Relaxed crystal structures

KMn(SeO4)2 (P-1), relaxed in r2SCAN:
{"group": "P-1", "cell": {"a": 4.838, "b": 5.012, "c": 7.951, "alpha": 83.02, "beta": 85.35, "gamma": 68.09}, "sites": [["K", "1a", 0, 0, 0], ["Mn", "1b", 0, 0, 0.5], ["Se", "2i", 0.3846, 0.3709, 0.2958], ["O", "2i", 0.2372, 0.2331, 0.4646], ["O", "2i", 0.2435, 0.7758, 0.6859], ["O", "2i", 0.2788, 0.7183, 0.311], ["O", "2i", 0.3149, 0.3054, 0.1135]]}

KMnO2 (C2/m), relaxed in r2SCAN:
{"group": "C2/m", "cell": {"a": 10.724, "b": 3.894, "c": 5.762, "beta": 115.8}, "sites": [["K", "4i", 0.383, 0, 0.1623], ["Mn", "4i", 0.1328, 0, 0.3533], ["O", "2a", 0, 0, 0], ["O", "2c", 0, 0, 0.5], ["O", "4i", 0.3227, 0, 0.6379]]}
